Relaxed structures from a DFT study of Ru(C6H6) adsorbed on Ru(10-15)

They can include metastable forms and reference structures, such as a clean host or a free molecule. Learned potentials proposed many of the starting structures, and made any amorphous part.

A slab (C6H6Ru81), relaxed in rev-vdW-DF2 with the first 40 atoms held:
93
Lattice="12.5651 0 0 -1.1695 10.7792 0 0 0 22.5" pbc="T T F"
Ru 6.883 0.747 6
Ru 6.591 3.442 6
Ru 6.299 6.136 6
Ru 6.006 8.831 6
Ru 0.308 0.034 6.134
Ru 0.016 2.728 6.134
Ru -0.276 5.423 6.134
Ru -0.569 8.118 6.134
Ru 4.544 1.856 6.804
Ru 4.252 4.551 6.804
Ru 3.96 7.246 6.804
Ru 3.667 9.941 6.804
Ru 10.535 1.143 6.937
Ru 10.242 3.838 6.937
Ru 9.95 6.533 6.937
Ru 9.657 9.227 6.937
Ru 2.498 0.271 7.607
Ru 2.205 2.966 7.607
Ru 1.913 5.661 7.607
Ru 1.621 8.355 7.607
Ru 8.196 2.252 7.741
Ru 7.903 4.947 7.741
Ru 7.611 7.642 7.741
Ru 7.318 10.337 7.741
Ru 0.159 1.381 8.411
Ru -0.134 4.075 8.411
Ru -0.426 6.77 8.411
Ru -0.718 9.465 8.411
Ru 6.149 0.667 8.544
Ru 5.857 3.362 8.544
Ru 5.564 6.057 8.544
Ru 5.272 8.752 8.544
Ru 10.385 2.49 9.214
Ru 10.092 5.185 9.214
Ru 9.8 7.88 9.214
Ru 9.508 10.574 9.214
Ru 3.81 1.777 9.348
Ru 3.518 4.471 9.348
Ru 3.225 7.166 9.348
Ru 2.933 9.861 9.348
Ru 8.337 0.906 10.012
Ru 8.05 3.606 10.009
Ru 7.763 6.295 10.008
Ru 7.465 8.983 10.009
Ru 1.763 0.193 10.128
Ru 1.471 2.883 10.126
Ru 1.188 5.581 10.117
Ru 0.896 8.277 10.118
Ru 5.998 2.013 10.789
Ru 5.706 4.715 10.802
Ru 5.416 7.4 10.802
Ru 5.123 10.101 10.791
Ru 11.979 1.298 10.922
Ru 11.686 3.988 10.947
Ru 11.38 6.688 10.942
Ru 11.1 9.391 10.947
Ru 3.925 0.427 11.643
Ru 3.632 3.121 11.649
Ru 3.342 5.817 11.646
Ru 3.053 8.51 11.645
Ru 9.629 2.499 11.716
Ru 9.334 5.098 11.736
Ru 9.042 7.8 11.735
Ru 8.771 10.404 11.713
Ru 1.583 1.535 12.322
Ru 1.31 4.26 12.321
Ru 0.984 6.923 12.323
Ru 0.729 9.594 12.322
Ru 7.251 3.522 12.481
Ru 6.967 6.211 12.475
Ru 6.667 8.898 12.484
Ru 7.527 0.818 12.562
Ru 11.609 5.369 13.089
Ru 11.319 8.026 13.088
Ru 5.312 1.943 13.235
Ru 11.857 2.661 13.162
Ru 5.018 4.64 13.235
Ru 4.728 7.323 13.236
Ru 4.437 10.026 13.238
Ru 10.976 10.727 13.163
Ru 9.662 1.041 13.758
C 0.418 0.668 15.129
C 0.297 2.122 15.12
H 1.208 2.713 15.229
H 1.413 0.237 15.255
C 11.598 2.73 15.385
C 10.663 10.646 15.399
C 10.566 0.494 15.715
C 10.45 1.907 15.692
H 11.561 3.787 15.662
H 10.795 9.597 15.676
H 9.562 2.387 16.111
H 8.611 10.666 16.174

A slab (C6H6Ru81), relaxed in rev-vdW-DF2 with the first 40 atoms held:
93
Lattice="12.5651 0 0 -1.1695 10.7792 0 0 0 22.5" pbc="T T F"
Ru 6.883 0.747 6
Ru 6.591 3.442 6
Ru 6.299 6.136 6
Ru 6.006 8.831 6
Ru 0.308 0.034 6.134
Ru 0.016 2.728 6.134
Ru -0.276 5.423 6.134
Ru -0.569 8.118 6.134
Ru 4.544 1.856 6.804
Ru 4.252 4.551 6.804
Ru 3.96 7.246 6.804
Ru 3.667 9.941 6.804
Ru 10.535 1.143 6.937
Ru 10.242 3.838 6.937
Ru 9.95 6.533 6.937
Ru 9.657 9.227 6.937
Ru 2.498 0.271 7.607
Ru 2.205 2.966 7.607
Ru 1.913 5.661 7.607
Ru 1.621 8.355 7.607
Ru 8.196 2.252 7.741
Ru 7.903 4.947 7.741
Ru 7.611 7.642 7.741
Ru 7.318 10.337 7.741
Ru 0.159 1.381 8.411
Ru -0.134 4.075 8.411
Ru -0.426 6.77 8.411
Ru -0.718 9.465 8.411
Ru 6.149 0.667 8.544
Ru 5.857 3.362 8.544
Ru 5.564 6.057 8.544
Ru 5.272 8.752 8.544
Ru 10.385 2.49 9.214
Ru 10.092 5.185 9.214
Ru 9.8 7.88 9.214
Ru 9.508 10.574 9.214
Ru 3.81 1.777 9.348
Ru 3.518 4.471 9.348
Ru 3.225 7.166 9.348
Ru 2.933 9.861 9.348
Ru 8.35 0.909 10.012
Ru 8.053 3.602 10.005
Ru 7.754 6.289 10.007
Ru 7.463 8.991 10.009
Ru 1.761 0.187 10.117
Ru 1.472 2.893 10.116
Ru 1.182 5.574 10.122
Ru 0.892 8.279 10.127
Ru 5.997 2.02 10.802
Ru 5.707 4.702 10.798
Ru 5.416 7.408 10.795
Ru 5.132 10.098 10.797
Ru 11.983 1.304 10.94
Ru 11.385 6.692 10.95
Ru 11.107 9.371 10.935
Ru 11.675 3.994 10.958
Ru 3.928 0.421 11.648
Ru 3.631 3.122 11.648
Ru 3.34 5.818 11.645
Ru 3.049 8.512 11.649
Ru 9.628 2.408 11.718
Ru 9.331 5.104 11.738
Ru 9.05 7.743 11.736
Ru 8.77 10.553 11.717
Ru 1.616 1.551 12.314
Ru 1.275 4.227 12.343
Ru 1.019 6.911 12.331
Ru 0.7 9.622 12.337
Ru 7.546 0.834 12.48
Ru 7.256 3.52 12.471
Ru 6.957 6.201 12.478
Ru 6.667 8.906 12.542
Ru 11.873 2.612 13.136
Ru 11.611 5.382 13.095
Ru 11.224 8.036 13.104
Ru 5.314 1.943 13.234
Ru 5.019 4.631 13.234
Ru 4.737 7.335 13.235
Ru 4.441 10.028 13.234
Ru 11.052 10.716 13.154
Ru 8.923 9.268 13.814
C 10.992 2.002 15.105
C 12.209 1.221 15.198
H 8.822 1.917 15.204
C 9.742 1.328 15.252
H 0.588 1.719 15.425
H 11.011 3.07 15.377
C 10.966 10.578 15.394
C 8.498 10.749 15.59
C 9.691 9.94 15.697
H -0.687 10.068 15.713
H 7.538 10.355 15.935
H 9.692 9.067 16.36

A slab (C6H6Ru81), relaxed in rev-vdW-DF2 with the first 40 atoms held:
93
Lattice="12.5651 0 0 -1.1695 10.7792 0 0 0 22.5" pbc="T T F"
Ru 6.883 0.747 6
Ru 6.591 3.442 6
Ru 6.299 6.136 6
Ru 6.006 8.831 6
Ru 0.308 0.034 6.134
Ru 0.016 2.728 6.134
Ru -0.276 5.423 6.134
Ru -0.569 8.118 6.134
Ru 4.544 1.856 6.804
Ru 4.252 4.551 6.804
Ru 3.96 7.246 6.804
Ru 3.667 9.941 6.804
Ru 10.535 1.143 6.937
Ru 10.242 3.838 6.937
Ru 9.95 6.533 6.937
Ru 9.657 9.227 6.937
Ru 2.498 0.271 7.607
Ru 2.205 2.966 7.607
Ru 1.913 5.661 7.607
Ru 1.621 8.355 7.607
Ru 8.196 2.252 7.741
Ru 7.903 4.947 7.741
Ru 7.611 7.642 7.741
Ru 7.318 10.337 7.741
Ru 0.159 1.381 8.411
Ru -0.134 4.075 8.411
Ru -0.426 6.77 8.411
Ru -0.718 9.465 8.411
Ru 6.149 0.667 8.544
Ru 5.857 3.362 8.544
Ru 5.564 6.057 8.544
Ru 5.272 8.752 8.544
Ru 10.385 2.49 9.214
Ru 10.092 5.185 9.214
Ru 9.8 7.88 9.214
Ru 9.508 10.574 9.214
Ru 3.81 1.777 9.348
Ru 3.518 4.471 9.348
Ru 3.225 7.166 9.348
Ru 2.933 9.861 9.348
Ru 8.348 0.902 10.036
Ru 8.056 3.603 10.012
Ru 7.765 6.294 10.004
Ru 7.475 8.993 10.016
Ru 1.752 0.19 10.119
Ru 1.471 2.888 10.109
Ru 1.183 5.58 10.117
Ru 0.887 8.272 10.109
Ru 5.991 2.015 10.797
Ru 5.708 4.705 10.787
Ru 5.416 7.409 10.788
Ru 5.113 10.096 10.797
Ru 11.974 1.292 10.933
Ru 11.675 3.994 10.93
Ru 11.383 6.689 10.931
Ru 11.097 9.39 10.934
Ru 3.964 0.431 11.544
Ru 3.626 3.127 11.643
Ru 3.042 8.504 11.644
Ru 9.338 5.103 11.744
Ru 3.338 5.815 11.66
Ru 9.036 7.792 11.746
Ru 9.608 2.412 11.753
Ru 8.733 10.488 11.768
Ru 1.276 4.225 12.333
Ru 0.986 6.926 12.333
Ru 1.549 1.623 12.41
Ru 0.696 9.527 12.409
Ru 7.567 0.819 12.485
Ru 7.278 3.539 12.463
Ru 6.964 6.21 12.47
Ru 6.702 8.882 12.463
Ru 11.873 2.656 13.078
Ru 11.598 5.348 13.079
Ru 11.297 8.038 13.08
Ru 10.992 10.735 13.097
Ru 5.033 4.656 13.213
Ru 4.743 7.315 13.213
Ru 5.248 1.959 13.309
Ru 4.375 9.994 13.311
Ru 3.065 0.339 13.862
H 7.76 0.763 15.111
C 6.667 0.675 15.159
C 5.898 1.871 15.372
C 4.931 10.156 15.395
C 4.488 1.752 15.612
H 6.422 2.799 15.607
H 5.593 9.326 15.644
C 3.517 10.054 15.627
C 3.881 0.457 15.823
H 3.932 2.639 15.921
H 3.108 9.09 15.934
H 2.975 0.387 16.437

A slab (C6H6Ru81), relaxed in rev-vdW-DF2 with the first 40 atoms held:
93
Lattice="12.5651 0 0 -1.1695 10.7792 0 0 0 22.5" pbc="T T F"
Ru 6.883 0.747 6
Ru 6.591 3.442 6
Ru 6.299 6.136 6
Ru 6.006 8.831 6
Ru 0.308 0.034 6.134
Ru 0.016 2.728 6.134
Ru -0.276 5.423 6.134
Ru -0.569 8.118 6.134
Ru 4.544 1.856 6.804
Ru 4.252 4.551 6.804
Ru 3.96 7.246 6.804
Ru 3.667 9.941 6.804
Ru 10.535 1.143 6.937
Ru 10.242 3.838 6.937
Ru 9.95 6.533 6.937
Ru 9.657 9.227 6.937
Ru 2.498 0.271 7.607
Ru 2.205 2.966 7.607
Ru 1.913 5.661 7.607
Ru 1.621 8.355 7.607
Ru 8.196 2.252 7.741
Ru 7.903 4.947 7.741
Ru 7.611 7.642 7.741
Ru 7.318 10.337 7.741
Ru 0.159 1.381 8.411
Ru -0.134 4.075 8.411
Ru -0.426 6.77 8.411
Ru -0.718 9.465 8.411
Ru 6.149 0.667 8.544
Ru 5.857 3.362 8.544
Ru 5.564 6.057 8.544
Ru 5.272 8.752 8.544
Ru 10.385 2.49 9.214
Ru 10.092 5.185 9.214
Ru 9.8 7.88 9.214
Ru 9.508 10.574 9.214
Ru 3.81 1.777 9.348
Ru 3.518 4.471 9.348
Ru 3.225 7.166 9.348
Ru 2.933 9.861 9.348
Ru 8.343 0.905 10.013
Ru 8.054 3.604 10.008
Ru 7.765 6.295 10.01
Ru 7.47 8.987 10.008
Ru 1.766 0.191 10.116
Ru 1.475 2.887 10.116
Ru 1.181 5.581 10.113
Ru 0.892 8.274 10.112
Ru 6.002 2.012 10.798
Ru 5.704 4.715 10.798
Ru 5.412 7.399 10.8
Ru 5.124 10.104 10.799
Ru 11.974 1.3 10.924
Ru 11.679 3.988 10.947
Ru 11.378 6.689 10.941
Ru 11.093 9.389 10.948
Ru 3.917 0.427 11.647
Ru 3.344 5.817 11.64
Ru 3.054 8.509 11.646
Ru 3.632 3.119 11.653
Ru 9.332 5.103 11.743
Ru 9.039 7.795 11.742
Ru 8.751 10.462 11.749
Ru 9.623 2.437 11.751
Ru 1.559 1.532 12.327
Ru 1.305 4.245 12.326
Ru 0.989 6.925 12.326
Ru 0.727 9.601 12.325
Ru 7.551 0.82 12.513
Ru 7.244 3.532 12.471
Ru 6.967 6.211 12.475
Ru 6.662 8.888 12.473
Ru 11.863 2.638 13.087
Ru 11.62 5.355 13.085
Ru 11.326 8.042 13.086
Ru 10.984 10.751 13.085
Ru 5.312 1.94 13.229
Ru 5.022 4.632 13.235
Ru 4.731 7.332 13.237
Ru 4.435 10.027 13.231
Ru 9.848 1.057 14.011
H 7.32 1.803 15.573
H 6.703 10.137 15.631
C 8.671 0.097 15.722
C 8.358 1.485 15.683
C 9.387 2.458 15.736
H 9.145 3.519 15.664
C 10.743 2.038 15.838
H 9.092 9.39 15.816
C 8.847 10.453 15.82
H 12.098 0.326 15.949
C 11.056 0.646 15.877
H 11.544 2.78 15.89
